Relaxed structures from a DFT study of these cases:
- an O vacancy with 2 N in place of 2 O beside it near the interface of amorphous Al2O3 on amorphous InGaZnO4
- an O vacancy near the interface of amorphous Al2O3 on amorphous InGaZnO4

They can include metastable forms and reference structures, such as a clean host or a free molecule. Learned potentials proposed many of the starting structures, and made any amorphous part.

A periodic cell (Al52Ga20In20N2O155Zn20, charge +1, net moment 1 μB), relaxed in r2SCAN:
269
Lattice="11 0 0 0 11 0 0 0 25.6374" pbc="T T T"
Ga 8.463 3.622 0.025
In 2.329 3.539 0.13
O 9.749 4.965 0.162
O 0.366 10.041 0.158
O 7.511 9.323 0.328
N 5.469 6.88 0.469
Zn 6.941 0.163 0.685
Zn 3.595 0.624 0.672
In 3.602 7.808 0.994
O 5.729 3.258 1.137
Ga 6.078 5.187 1.127
O 1.474 7.85 1.1
In 9.434 9.087 1.072
In 0.196 6.16 1.151
O 3.369 9.919 1.548
O 3.083 2.27 1.623
Zn 10.795 3.048 1.576
O 0.291 1.099 1.653
O 8.881 2.878 1.663
Zn 1.473 9.836 1.794
O 0.95 4.456 2.19
O 5.823 0.323 2.318
O 8.8 10.607 2.411
O 9.691 7.406 2.509
Ga 5.863 2.154 2.565
N 6.574 5.574 2.902
Ga 10.356 0.372 3.043
O 4.294 7.742 2.982
Zn 8.474 5.978 3.329
Ga 2.861 2.087 3.427
O 0.379 9.763 3.422
In 4.287 9.918 3.488
Zn 8.811 2.975 3.583
O 1.153 6.747 3.595
O 7.19 2.061 3.833
O 4.632 2.676 3.88
Ga 1.409 4.898 3.94
Ga 10.821 7.973 3.919
O 2.85 0.368 4.025
Zn 5.182 4.686 4.029
In 7.4 10.911 4.133
Zn 2.965 7.119 4.261
In 6.056 7.305 4.256
O 10.112 1.517 4.447
O 1.684 3.041 4.414
O 9.467 4.576 4.368
O 6.062 9.36 4.374
O 3.308 5.184 4.455
Zn 1.597 10.204 4.998
O 7.937 6.881 5.149
O 2.982 8.864 5.077
Ga 5.671 2.377 5.535
O 8.8 10.095 5.483
Zn 0.083 3.091 5.641
O 6.229 4.15 5.63
O 10.68 8.122 5.708
O 0.934 5.007 5.848
O 6.492 0.81 5.894
In 8.357 4.935 6.106
O 5.031 6.846 6.088
In 2.806 4.056 6.326
In 9.772 0.639 6.45
O 4.077 2.307 6.572
In 8.722 8.27 6.634
O 0.836 10.793 6.692
Zn 0.335 6.583 6.75
O 9.589 2.759 6.913
In 3.875 8.33 6.925
Zn 2.645 0.972 7.131
O 1.411 2.598 7.169
O 4.102 10.428 7.3
Zn 5.643 5.441 7.39
O 9.491 6.314 7.45
O 1.755 7.755 7.594
In 6.342 10.835 7.679
O 7.062 8.842 7.823
O 7.409 4.516 7.909
Ga 0.818 9.359 7.893
O 3.989 4.522 7.977
O 8.435 0.476 8.101
In 8.059 2.596 8.516
Ga 4.385 2.747 8.535
O 6.051 1.904 8.6
O 10.107 9.071 8.575
In 0.266 3.1 8.845
O 4.172 8.371 9.042
O 3.287 1.217 9.118
Zn 8.592 5.547 9.089
Ga 3.847 10.265 9.203
O 5.87 6.172 9.273
O 1.927 9.812 9.357
O 10.939 1.129 9.473
O 9.447 3.807 9.639
Zn 2.261 7.644 9.573
In 6.285 8.185 9.669
O 5.668 10.436 9.797
O 1.745 3.928 10.004
In 9.34 10.953 9.951
Ga 9.994 7.928 10.107
Zn 1.613 0.547 10.153
O 8.321 7.104 10.234
O 4.56 3.443 10.359
Ga 4.696 5.311 10.369
O 0.497 6.953 10.352
Zn 6.076 1.309 10.534
O 8.037 1.519 10.562
O 3.197 6.444 10.768
Ga 2.912 3.011 11.188
O 9.775 9.404 11.265
In 1.264 5.373 11.581
O 2.172 1.427 11.72
In 9.159 2.85 11.713
O 3.373 9.395 11.831
O 5.886 8.521 11.94
O 5.439 5.962 12.03
Zn 7.524 6.3 11.967
Ga 4.218 7.546 11.978
O 10.934 3.739 12.147
O 5.21 1.258 12.228
O 8.11 4.548 12.378
Zn 4.993 10.362 12.383
O 2.873 4.255 12.51
O 10.13 1.133 12.762
Ga 0.95 1.309 13.08
Ga 9.796 8.943 13.061
O 8.295 7.768 13.185
Ga 2.274 9.149 13.32
Zn 4.355 4.924 13.444
O 0.543 8.278 13.393
O 3.249 7.374 13.504
Ga 5.929 2.061 13.681
O 0.654 5.597 13.656
O 7.79 2.212 13.763
Ga 6.688 8.458 13.753
Al -0.001 4.011 13.899
O 1.492 10.773 13.925
O 5.874 3.861 14.013
Al 7.75 4.09 14.047
O 6.245 10.213 14.047
O 0.998 2.632 14.326
O 9.472 9.941 14.547
Al 0.662 6.99 14.636
In 9.295 1.066 14.775
O 9.465 3.897 14.817
O 7.455 5.6 15.027
O 3.089 9.253 15.102
O 5.734 7.632 15.205
O 4.127 5.715 15.342
Al 3.644 7.53 15.317
O 5.314 1.466 15.363
O 10.202 7.239 15.569
Al 1.915 10.447 15.668
Al 6.18 10.945 15.654
O 3.053 3.415 15.84
Al 5.824 5.695 15.829
O 1.974 6.79 15.755
Al 8.652 6.484 16.033
Al 9.812 8.977 16.005
Al 1.37 2.545 16.095
Al 2.465 5.068 16.106
O 7.825 0.292 16.216
O 2.201 1.016 16.306
O 8.188 8.242 16.346
O 10.51 1.894 16.387
Al 4.577 2.764 16.405
O 0.681 4.278 16.36
O 0.425 9.676 16.386
Al 9.832 3.588 16.661
O 5.733 4.101 16.778
O 5.524 9.773 16.784
Al 6.505 8.232 16.91
O 8.068 2.796 17.189
O 8.91 5.144 17.191
O 3.965 7.694 17.267
O 6.633 6.402 17.363
Al 7.281 4.298 17.61
O 2.69 10.169 17.685
Al 7.905 1.151 17.761
Al 4.171 9.341 17.818
O 4.255 1.906 17.901
O 2.584 5.233 17.873
Al 2.591 1.047 18.147
O 1.507 2.552 18.114
Al 0.946 9.584 18.104
Al 2.744 6.905 18.313
O 10.258 3.49 18.535
Al 1.127 4.334 18.506
O 6.482 0.548 18.647
O 1.369 7.949 18.568
O 10.184 9.088 18.614
O 6.758 8.516 18.692
O 9.322 0.828 18.764
Al 10.882 1.815 18.757
O 0.845 0.207 18.88
O 0.087 5.748 18.858
Al 7.207 6.805 19.117
Al 9.451 5.039 19.23
O 7.462 4.688 19.329
Al 10.685 7.427 19.285
Al 5.062 1.487 19.431
O 8.928 6.816 19.357
O 4.56 9.35 19.599
Al 9.485 10.319 19.67
Al 6.392 9.973 19.76
O 3.322 0.848 19.889
O 3.492 6.77 19.91
O 1.839 4.29 20.308
O 5.967 6.39 20.32
O 5.877 2.798 20.41
O 0.438 1.928 20.542
O 7.99 10.182 20.506
Al 6.117 4.621 20.716
Al 4.868 7.774 20.682
Al 0.981 0.204 20.76
O 5.542 0.316 20.871
O 2.049 9.738 20.855
O 9.758 4.71 20.996
Al 2.953 5.494 20.99
O 0.102 7.435 21.009
Al 3.746 10.417 20.954
O 10.432 10.399 21.113
O 6.222 8.761 21.447
Al 1.302 3.079 21.5
O 4.389 4.628 21.619
Al 6.496 1.622 21.715
Al 0.138 5.747 21.845
Al 1.652 8.159 21.753
O 8.191 2.134 21.988
O 3.679 8.293 21.963
O 1.917 6.341 22.127
Al 7.612 9.586 22.118
Al 8.747 3.865 22.151
O 7.18 4.766 22.229
O 2.735 2.468 22.447
O 1.039 0.413 22.589
O 0.563 4.084 22.697
O 3.881 10.925 22.788
Al 4.171 3.394 22.865
Al 10.607 10.225 22.877
O 7.031 0.083 23.036
O 9.059 9.047 23.001
O 5.628 2.393 23.093
Al 2.504 0.902 23.288
O 10.132 5.999 23.301
O 0.732 8.827 23.252
Al 4.181 7.922 23.579
Al 8.578 1.549 23.683
Al 6.688 5.69 23.665
O 5.152 6.48 23.66
Al 5.376 10.807 23.743
O 9.224 3.375 23.838
Al 9.393 7.475 23.813
O 9.949 0.498 24.124
O 7.688 7.078 24.204
O 5.409 9.102 24.246
Al 10.838 4.433 24.327
O 4.114 3.531 24.644
O 2.852 8.19 24.675
O 2.162 0.912 24.987
Al 5.742 2.631 24.988
O 6.849 4.523 25.048
Al 1.072 8.491 24.984
O 7.527 1.888 25.13
Al 6.563 8.097 25.147
O 5.22 0.812 25.211
O 1.311 5.242 25.166
O 0.36 2.753 25.27
O 10.313 7.769 25.31
Al 0.368 0.891 25.413

A periodic cell (Al52Ga20In20N2O155Zn20, charge +2), relaxed in r2SCAN:
269
Lattice="11 0 0 0 11 0 0 0 25.6374" pbc="T T T"
Ga 8.509 3.564 0.05
N 5.361 6.761 0.103
O 0.34 10.033 0.148
In 2.337 3.544 0.155
O 9.757 4.944 0.164
O 7.514 9.301 0.39
Zn 3.609 0.612 0.679
Zn 7.033 0.182 0.757
In 3.542 7.79 1.005
O 5.737 3.227 1.135
Ga 6.056 5.146 1.095
O 1.431 7.847 1.097
In 9.458 9.066 1.099
In 0.193 6.134 1.158
O 3.36 9.898 1.539
O 3.096 2.257 1.626
Zn 10.845 3.009 1.605
O 0.334 1.057 1.655
O 8.938 2.809 1.668
Zn 1.465 9.908 1.788
O 1.005 4.429 2.164
O 5.804 0.306 2.311
O 8.776 10.633 2.368
O 9.688 7.385 2.498
Ga 5.842 2.132 2.575
N 6.536 5.615 2.83
O 4.321 7.697 2.91
Ga 10.341 0.364 3.032
Zn 8.449 5.961 3.302
Ga 2.851 2.073 3.431
O 0.351 9.745 3.399
In 4.281 9.909 3.471
Zn 8.821 2.951 3.592
O 1.161 6.724 3.561
O 7.195 2.043 3.808
O 4.621 2.664 3.883
Ga 1.418 4.879 3.932
Ga 10.828 7.946 3.905
O 2.823 0.344 3.991
Zn 5.189 4.677 4.004
In 7.388 10.905 4.139
Zn 2.983 7.094 4.231
O 9.463 4.582 4.318
In 6.06 7.297 4.262
O 6.052 9.345 4.348
O 10.115 1.504 4.433
O 1.67 3.026 4.414
O 3.313 5.168 4.437
O 2.993 8.842 5.025
Zn 1.586 10.175 4.985
O 7.935 6.856 5.125
Ga 5.654 2.379 5.546
O 8.797 10.085 5.464
O 6.238 4.144 5.595
Zn 0.088 3.09 5.665
O 10.684 8.113 5.687
O 0.939 5.01 5.835
O 6.468 0.803 5.88
In 8.381 4.899 6.091
O 5.015 6.838 6.068
In 2.804 4.065 6.336
In 9.765 0.637 6.43
O 4.058 2.309 6.568
In 8.725 8.254 6.618
Zn 0.341 6.585 6.748
O 0.837 10.792 6.675
O 9.52 2.775 6.831
In 3.868 8.331 6.907
Zn 2.628 0.975 7.136
O 1.39 2.613 7.187
O 4.09 10.425 7.278
Zn 5.652 5.448 7.385
O 9.495 6.305 7.426
O 1.761 7.764 7.576
In 6.349 10.832 7.67
O 7.063 8.835 7.799
O 7.405 4.52 7.891
Ga 0.821 9.367 7.893
O 4.002 4.523 7.971
O 8.447 0.478 8.087
In 8.063 2.598 8.498
Ga 4.388 2.747 8.537
O 6.056 1.902 8.58
O 10.11 9.067 8.565
In 0.295 3.108 8.899
O 4.177 8.37 9.023
O 3.291 1.215 9.109
Zn 8.589 5.552 9.07
Ga 3.852 10.263 9.184
O 5.88 6.175 9.267
O 1.933 9.812 9.351
O 10.954 1.126 9.469
O 9.453 3.807 9.615
Zn 2.273 7.645 9.564
In 6.291 8.188 9.658
O 5.676 10.435 9.775
In 9.349 10.955 9.944
O 1.786 3.942 10.013
Ga 10.005 7.928 10.102
Zn 1.626 0.54 10.162
O 8.332 7.104 10.222
O 0.511 6.953 10.341
O 4.58 3.444 10.357
Ga 4.711 5.314 10.369
Zn 6.084 1.305 10.522
O 8.043 1.522 10.545
O 3.212 6.449 10.764
Ga 2.94 3.014 11.202
O 9.784 9.404 11.259
In 1.289 5.386 11.586
O 2.183 1.434 11.719
In 9.154 2.852 11.707
O 3.38 9.398 11.826
O 5.895 8.528 11.934
O 5.453 5.967 12.027
Zn 7.537 6.303 11.958
Ga 4.23 7.551 11.975
O 10.936 3.748 12.122
O 5.221 1.259 12.219
O 8.118 4.551 12.379
Zn 4.996 10.365 12.387
O 2.89 4.259 12.519
O 10.135 1.139 12.751
Ga 0.955 1.315 13.073
Ga 9.803 8.941 13.055
O 8.302 7.765 13.183
Ga 2.279 9.146 13.311
Zn 4.374 4.933 13.443
O 0.55 8.273 13.389
O 3.258 7.376 13.502
Ga 5.94 2.063 13.673
O 0.669 5.592 13.658
Ga 6.696 8.458 13.748
O 7.801 2.216 13.759
Al 10.993 4.012 13.874
O 1.491 10.772 13.911
O 5.883 3.862 14.018
Al 7.758 4.093 14.049
O 6.249 10.21 14.047
O 0.997 2.642 14.318
O 9.477 9.936 14.544
Al 0.671 6.988 14.634
In 9.3 1.06 14.764
O 9.476 3.913 14.818
O 7.462 5.597 15.042
O 3.091 9.255 15.1
O 5.743 7.634 15.21
O 4.133 5.716 15.343
Al 3.649 7.531 15.314
O 5.322 1.466 15.354
O 10.213 7.237 15.57
Al 1.91 10.448 15.646
Al 6.186 10.946 15.652
O 3.054 3.411 15.834
Al 5.828 5.695 15.833
O 1.98 6.79 15.759
Al 8.668 6.479 16.034
Al 9.816 8.974 16.003
Al 1.368 2.542 16.085
Al 2.475 5.066 16.102
O 7.832 0.291 16.216
O 2.199 1.011 16.299
O 10.511 1.891 16.371
Al 4.584 2.767 16.389
O 0.69 4.272 16.395
O 8.196 8.234 16.356
O 0.433 9.673 16.38
Al 9.84 3.583 16.662
O 5.736 4.1 16.781
O 5.536 9.78 16.796
Al 6.51 8.229 16.908
O 8.077 2.804 17.19
O 8.923 5.146 17.206
O 3.972 7.697 17.27
O 6.631 6.398 17.377
Al 7.283 4.304 17.61
O 2.7 10.174 17.7
Al 7.925 1.158 17.754
Al 4.178 9.342 17.819
O 4.26 1.906 17.886
O 2.6 5.228 17.87
Al 2.599 1.045 18.13
O 1.51 2.533 18.122
Al 0.954 9.575 18.092
Al 2.751 6.899 18.308
O 10.266 3.479 18.544
Al 1.144 4.323 18.493
O 1.379 7.947 18.583
O 10.188 9.077 18.6
O 6.496 0.575 18.654
O 6.754 8.515 18.7
O 9.335 0.825 18.766
Al 10.896 1.808 18.78
O 0.851 0.182 18.902
O 0.112 5.734 18.896
Al 7.217 6.806 19.114
Al 9.461 5.031 19.219
O 7.456 4.684 19.338
O 8.937 6.808 19.35
Al 10.69 7.422 19.284
Al 5.066 1.516 19.415
O 4.569 9.362 19.616
Al 6.406 9.992 19.738
Al 9.506 10.311 19.66
O 3.326 0.874 19.884
O 3.511 6.759 19.902
O 1.901 4.26 20.311
O 5.992 6.404 20.348
O 5.832 2.834 20.434
O 8.001 10.175 20.493
O 0.456 1.907 20.56
Al 6.131 4.642 20.725
Al 4.877 7.779 20.671
Al 1.003 0.177 20.768
O 5.552 0.339 20.867
O 2.114 9.713 20.909
Al 3.777 10.475 20.931
O 9.742 4.706 20.992
Al 2.962 5.504 21.005
O 0.075 7.442 21.017
O 10.452 10.371 21.11
Al 1.326 3.068 21.5
O 6.213 8.772 21.478
Al 6.491 1.648 21.704
O 4.417 4.716 21.743
Al 0.112 5.734 21.83
Al 1.632 8.13 21.762
O 8.18 2.149 21.979
O 3.72 8.107 22.022
O 1.873 6.316 22.117
Al 7.623 9.592 22.102
Al 8.762 3.863 22.165
O 7.174 4.779 22.266
O 2.755 2.449 22.462
O 1.055 0.385 22.598
O 0.549 4.063 22.686
O 3.902 10.886 22.786
Al 4.176 3.387 22.89
Al 10.611 10.216 22.877
O 7.064 0.09 23.038
O 9.055 9.049 22.999
O 5.629 2.371 23.109
Al 2.521 0.873 23.295
O 10.099 5.972 23.292
O 0.712 8.796 23.259
Al 8.562 1.52 23.669
Al 6.763 5.642 23.738
Al 4.159 7.996 23.656
Al 5.407 10.827 23.737
O 9.223 3.349 23.846
Al 9.409 7.478 23.786
O 9.951 0.494 24.11
O 5.126 6.464 24.211
O 7.671 7.097 24.167
O 5.441 9.107 24.241
Al 10.849 4.411 24.327
O 4.138 3.54 24.666
O 2.828 8.238 24.705
O 2.172 0.88 24.99
Al 5.742 2.582 25.007
Al 1.031 8.488 25
O 7.537 1.857 25.145
O 6.9 4.498 25.081
Al 6.608 8.14 25.146
O 5.226 0.792 25.215
O 1.32 5.239 25.153
O 0.376 2.74 25.274
O 10.285 7.753 25.304
Al 0.374 0.882 25.398

A periodic cell (Al52Ga20In20N2O155Zn20, charge +2), relaxed in r2SCAN:
269
Lattice="11 0 0 0 11 0 0 0 25.6374" pbc="T T T"
Ga 8.495 3.58 0.063
N 5.355 6.783 0.112
In 2.325 3.563 0.18
O 9.746 4.958 0.158
O 0.317 10.053 0.188
O 7.511 9.337 0.405
Zn 6.911 0.182 0.679
Zn 3.641 0.607 0.694
In 3.529 7.79 1.017
O 5.754 3.246 1.139
Ga 6.068 5.165 1.108
In 0.186 6.146 1.141
O 1.42 7.854 1.095
In 9.451 9.088 1.151
O 3.353 9.883 1.534
O 3.106 2.263 1.612
Zn 10.827 3.014 1.634
O 0.328 1.074 1.703
O 8.918 2.842 1.686
Zn 1.473 9.912 1.801
O 5.643 0.346 2.156
O 1 4.444 2.151
O 9.736 7.367 2.513
O 8.85 10.565 2.537
Ga 5.851 2.114 2.559
N 6.575 5.63 2.838
O 4.385 7.716 2.902
Ga 10.411 0.362 3.133
Zn 8.493 5.939 3.31
Ga 2.905 2.058 3.418
O 0.428 9.735 3.445
In 4.373 9.927 3.431
Zn 8.807 2.889 3.621
O 1.246 6.724 3.563
O 7.188 1.938 3.801
O 4.663 2.67 3.883
Ga 1.451 4.872 3.919
Ga 10.897 7.923 3.911
O 2.905 0.337 4.004
Zn 5.234 4.685 4.017
Zn 3.064 7.09 4.248
O 9.444 4.526 4.338
In 6.136 7.335 4.254
O 6.181 9.394 4.271
O 1.697 3.006 4.359
O 3.348 5.154 4.434
In 7.59 10.898 4.351
O 10.09 1.489 4.526
O 3.121 8.835 5.044
Zn 1.688 10.135 4.984
O 8.001 6.882 5.133
Ga 5.716 2.345 5.537
Zn 0.102 2.959 5.603
O 6.295 4.115 5.584
O 10.752 8.054 5.69
O 8.935 10.126 5.734
O 0.935 4.937 5.804
O 6.599 0.834 6.002
O 5.093 6.806 6.046
In 8.386 4.929 6.09
In 2.819 4.007 6.286
O 4.107 2.271 6.533
Zn 0.39 6.516 6.731
In 8.813 8.229 6.703
O 0.98 10.711 6.697
In 9.929 0.556 6.867
In 3.971 8.292 6.931
O 9.67 2.7 7.032
Zn 2.718 0.9 7.087
O 1.456 2.544 7.125
O 4.192 10.375 7.327
Zn 5.667 5.404 7.381
O 9.541 6.237 7.431
O 1.864 7.651 7.559
O 7.053 8.786 7.803
In 6.409 10.817 7.778
O 3.997 4.493 7.939
O 7.434 4.5 7.89
Ga 0.909 9.241 7.855
O 8.423 0.436 8.379
O 10.188 8.914 8.437
Ga 4.363 2.721 8.504
O 6.028 1.905 8.604
In 8.039 2.597 8.561
In 0.252 3.112 8.753
O 3.297 1.182 9.066
Zn 8.606 5.55 9.077
O 4.213 8.311 9.06
O 10.909 1.047 9.196
Ga 3.866 10.202 9.229
O 5.892 6.119 9.273
O 1.958 9.752 9.341
Zn 2.279 7.559 9.559
O 9.483 3.845 9.664
In 6.319 8.143 9.661
O 5.654 10.428 9.883
Zn 1.59 0.562 9.967
O 1.672 3.926 10.003
Ga 10.008 7.952 10.05
O 8.33 7.108 10.218
In 9.37 0.229 10.369
O 4.511 3.417 10.352
Ga 4.7 5.282 10.36
O 0.491 6.941 10.355
Zn 5.984 1.398 10.542
O 7.914 1.756 10.639
O 3.189 6.377 10.778
Ga 2.856 3.015 11.169
O 9.748 9.383 11.232
O 2.116 1.4 11.586
In 1.196 5.344 11.605
In 9.152 3.038 11.71
O 3.404 9.351 11.78
O 5.421 5.918 12.035
Zn 7.511 6.376 11.972
Ga 4.217 7.505 11.966
O 5.91 8.46 11.963
O 10.082 1.012 12.328
O 5.17 1.238 12.251
O 10.986 3.644 12.297
Zn 5.04 10.329 12.286
O 8.123 4.661 12.454
O 2.802 4.187 12.564
Ga 0.849 1.267 12.884
Ga 9.794 8.968 13.037
O 8.303 7.802 13.233
Ga 2.276 9.137 13.25
Zn 4.344 4.86 13.417
O 0.526 8.297 13.376
O 3.223 7.377 13.485
O 0.541 5.622 13.624
Ga 5.959 2.015 13.672
O 7.831 2.201 13.733
Ga 6.678 8.469 13.777
O 1.469 10.769 13.795
O 5.876 3.82 14.012
Al 0.02 4.003 14.09
Al 7.719 4.103 14.076
O 6.254 10.223 14.054
O 0.642 2.314 14.361
O 9.499 10.037 14.509
Al 0.625 7.01 14.609
In 9.335 1.147 14.801
O 9.382 3.84 14.876
O 7.425 5.613 15.062
O 3.041 9.263 15.076
O 5.704 7.636 15.223
O 4.09 5.708 15.312
Al 3.595 7.535 15.293
O 5.333 1.472 15.368
Al 1.847 10.47 15.537
O 10.18 7.289 15.566
O 3.012 3.38 15.749
O 1.938 6.787 15.725
Al 6.19 10.952 15.661
Al 5.78 5.733 15.828
O 0.646 4.254 15.974
Al 2.418 5.047 16.03
Al 8.636 6.526 16.024
Al 9.783 9.033 15.971
Al 1.332 2.506 16.064
O 7.836 0.338 16.225
O 2.165 0.986 16.283
O 8.156 8.288 16.322
Al 4.56 2.783 16.359
O 0.406 9.716 16.35
O 10.474 1.905 16.567
Al 9.762 3.608 16.694
O 5.689 4.136 16.777
O 5.513 9.788 16.793
Al 6.483 8.247 16.913
O 8.034 2.864 17.244
O 8.917 5.201 17.208
O 3.926 7.695 17.253
O 6.618 6.414 17.383
Al 7.236 4.384 17.612
O 2.691 10.192 17.741
Al 7.883 1.2 17.77
O 2.473 5.216 17.809
Al 4.148 9.34 17.811
O 4.225 1.941 17.868
O 1.508 2.605 18.048
Al 2.576 1.058 18.111
Al 0.943 9.613 18.062
Al 2.692 6.89 18.275
O 10.301 3.565 18.523
O 1.341 7.969 18.546
O 6.451 0.598 18.643
Al 10.853 1.829 18.647
O 10.177 9.13 18.597
Al 1.172 4.315 18.688
O 6.726 8.534 18.7
O 9.281 0.876 18.794
O 0.827 0.235 18.851
O 0.139 5.76 19.002
Al 7.204 6.833 19.131
Al 9.452 5.083 19.227
O 7.441 4.75 19.342
O 8.933 6.855 19.33
Al 10.681 7.476 19.295
Al 5.034 1.558 19.403
O 4.542 9.383 19.615
Al 6.372 10.019 19.739
Al 9.478 10.354 19.658
O 3.291 0.923 19.875
O 3.48 6.754 19.866
O 5.816 2.877 20.417
O 1.962 4.242 20.356
O 5.967 6.441 20.357
O 0.455 1.973 20.484
O 7.973 10.188 20.481
Al 0.979 0.242 20.727
Al 6.114 4.68 20.741
Al 4.843 7.807 20.662
O 5.521 0.382 20.857
O 2.081 9.752 20.89
Al 3.741 10.518 20.908
O 9.705 4.747 20.995
Al 2.959 5.548 21.038
O 0.033 7.514 21.035
O 10.432 10.433 21.098
Al 1.309 3.058 21.533
O 6.176 8.812 21.478
Al 6.472 1.688 21.696
O 4.41 4.763 21.772
Al 0.067 5.78 21.831
Al 1.6 8.179 21.768
O 8.165 2.178 21.978
O 3.686 8.095 22.02
O 1.823 6.349 22.099
Al 7.605 9.614 22.095
Al 8.746 3.89 22.176
O 7.164 4.816 22.272
O 2.746 2.479 22.497
O 1.034 0.469 22.557
O 0.511 4.087 22.673
O 3.867 10.894 22.759
Al 4.161 3.427 22.912
Al 10.6 10.271 22.863
O 7.041 0.114 23.018
O 9.043 9.082 22.986
O 5.623 2.428 23.095
Al 2.501 0.889 23.305
O 10.073 6.01 23.297
O 0.713 8.869 23.269
Al 8.556 1.547 23.671
Al 6.754 5.674 23.748
Al 4.141 8.009 23.657
Al 5.381 10.834 23.69
Al 9.388 7.518 23.796
O 9.213 3.367 23.851
O 9.946 0.518 24.112
O 5.115 6.484 24.22
O 7.653 7.136 24.173
O 5.425 9.128 24.238
Al 10.835 4.419 24.33
O 4.13 3.575 24.684
O 2.81 8.244 24.706
O 2.158 0.852 24.999
Al 5.732 2.615 24.999
Al 1.015 8.524 25.011
O 5.197 0.823 25.143
O 7.521 1.877 25.138
O 6.899 4.525 25.082
O 1.31 5.245 25.138
Al 6.595 8.173 25.161
O 0.368 2.744 25.294
O 10.266 7.793 25.31
Al 0.37 0.893 25.437
